Relaxed crystal structures

Pd4BiAs3 (Imm2), relaxed in r2SCAN:
{"group": "Imm2", "cell": {"a": 3.88, "b": 12.025, "c": 6.333}, "sites": [["Pd", "4d", 0, 0.1241, 0], ["Pd", "4d", 0, 0.3481, 0.1221], ["Bi", "2a", 0, 0, 0.419], ["As", "2b", 0, 0.5, 0.3807], ["As", "4d", 0, 0.2875, 0.7351]]}

Rh4PbBi (F-43m), relaxed in r2SCAN:
{"group": "F-43m", "cell": {"a": 7.533}, "sites": [["Pb", "4a", 0, 0, 0], ["Bi", "4c", 0.25, 0.25, 0.25], ["Rh", "16e", 0.625, 0.625, 0.625]]}

Rh4PbBi (P-6m2), relaxed in r2SCAN:
{"group": "P-6m2", "cell": {"a": 4.551, "c": 5.67}, "sites": [["Rh", "2g", 0, 0, 0.2491], ["Pb", "1c", "1/3", "2/3", 0], ["Bi", "1f", "2/3", "1/3", 0.5], ["Rh", "1e", "2/3", "1/3", 0], ["Rh", "1d", "1/3", "2/3", 0.5]]}

ZrPdCuBi (F-43m), relaxed in r2SCAN:
{"group": "F-43m", "cell": {"a": 6.696}, "sites": [["Bi", "4a", 0, 0, 0], ["Zr", "4b", 0.5, 0.5, 0.5], ["Pd", "4c", 0.25, 0.25, 0.25], ["Cu", "4d", 0.75, 0.75, 0.75]]}

PdBi (P213), relaxed in r2SCAN:
{"group": "P2_13", "cell": {"a": 5.57}, "sites": [["Pd", "4a", 0.1652, 0.1652, 0.1652], ["Bi", "4a", 0.8372, 0.8372, 0.8372]]}

MgRh4ZnBi2 (P4/mmm), relaxed in r2SCAN:
{"group": "P4/mmm", "cell": {"a": 4.307, "c": 7.126}, "sites": [["Mg", "1a", 0, 0, 0], ["Zn", "1d", 0.5, 0.5, 0.5], ["Bi", "1c", 0.5, 0.5, 0], ["Bi", "1b", 0, 0, 0.5], ["Rh", "4i", 0, 0.5, 0.2584]]}

Hg3PbBi4 (Im-3m), relaxed in PBE:
{"group": "Im-3m", "cell": {"a": 7.764}, "sites": [["Hg", "6b", 0, 0.5, 0.5], ["Pb", "2a", 0, 0, 0], ["Bi", "8c", 0.25, 0.25, 0.25]]}

Au2HgTl2Bi (Fmm2), relaxed in r2SCAN:
{"group": "Fmm2", "cell": {"a": 5.623, "b": 9.928, "c": 10.75}, "sites": [["Au", "8b", 0.25, 0.25, 0.25], ["Hg", "4a", 0, 0, 0.161], ["Bi", "4a", 0, 0, 0.8545], ["Tl", "8c", 0, 0.3431, 0.0027]]}

Au2HgTl2Bi (Fmm2), relaxed in PBE:
{"group": "Fmm2", "cell": {"a": 5.675, "b": 10.077, "c": 10.827}, "sites": [["Au", "8b", 0.25, 0.25, 0.25], ["Hg", "4a", 0, 0, 0.16], ["Bi", "4a", 0, 0, 0.8529], ["Tl", "8c", 0, 0.343, 0.0016]]}

Pd2HgPb2Bi (Fmm2), relaxed in r2SCAN:
{"group": "Fmm2", "cell": {"a": 5.821, "b": 9.68, "c": 9.719}, "sites": [["Pd", "8b", 0.25, 0.25, 0.25], ["Hg", "4a", 0, 0, 0.1706], ["Bi", "4a", 0, 0, 0.8423], ["Pb", "8c", 0, 0.3374, 0.0013]]}

PdBi (Cmcm), relaxed in PBE:
{"group": "Cmcm", "cell": {"a": 3.641, "b": 10.741, "c": 4.5}, "sites": [["Pd", "4c", 0, 0.4162, 0.25], ["Bi", "4c", 0, 0.1408, 0.25]]}

PdBi (Cm), relaxed in r2SCAN:
{"group": "Cm", "cell": {"a": 7.274, "b": 8.815, "c": 5.652, "beta": 108.69}, "sites": [["Pd", "2a", 0.245, 0, 0.84], ["Pd", "2a", 0.6658, 0, 0.841], ["Pd", "4b", 0.2945, 0.252, 0.1807], ["Bi", "2a", 0.0788, 0, 0.2951], ["Bi", "2a", 0.5691, 0, 0.3002], ["Bi", "4b", 0.4299, 0.269, 0.735]]}

Au2TlBi (P-6m2), relaxed in PBE:
{"group": "P-6m2", "cell": {"a": 4.587, "c": 5.708}, "sites": [["Au", "2g", 0, 0, 0.2486], ["Tl", "1c", "1/3", "2/3", 0], ["Bi", "1f", "2/3", "1/3", 0.5]]}

Rh2HgBi3 (Fmm2), relaxed in PBE:
{"group": "Fmm2", "cell": {"a": 5.937, "b": 9.632, "c": 9.472}, "sites": [["Rh", "8b", 0.25, 0.25, 0.25], ["Hg", "4a", 0, 0, 0.1718], ["Bi", "4a", 0, 0, 0.8382], ["Bi", "8c", 0, 0.3342, -0.0003]]}

Au2TlBi (Amm2), relaxed in r2SCAN:
{"group": "Amm2", "cell": {"a": 4.22, "b": 4.146, "c": 10.998}, "sites": [["Au", "2a", 0, 0, 0.425], ["Tl", "2a", 0, 0, 0.1569], ["Au", "2b", 0.5, 0, 0.6068], ["Bi", "2b", 0.5, 0, 0.8712]]}

Au2HgTl2Bi (R3m), relaxed in r2SCAN:
{"group": "R3m", "cell": {"a": 4.886, "c": 23.583}, "sites": [["Au", "3a", 0, 0, 0], ["Au", "3a", 0, 0, 0.5073], ["Tl", "3a", 0, 0, 0.1239], ["Hg", "3a", 0, 0, 0.3836], ["Bi", "3a", 0, 0, 0.6338], ["Tl", "3a", 0, 0, 0.8742]]}
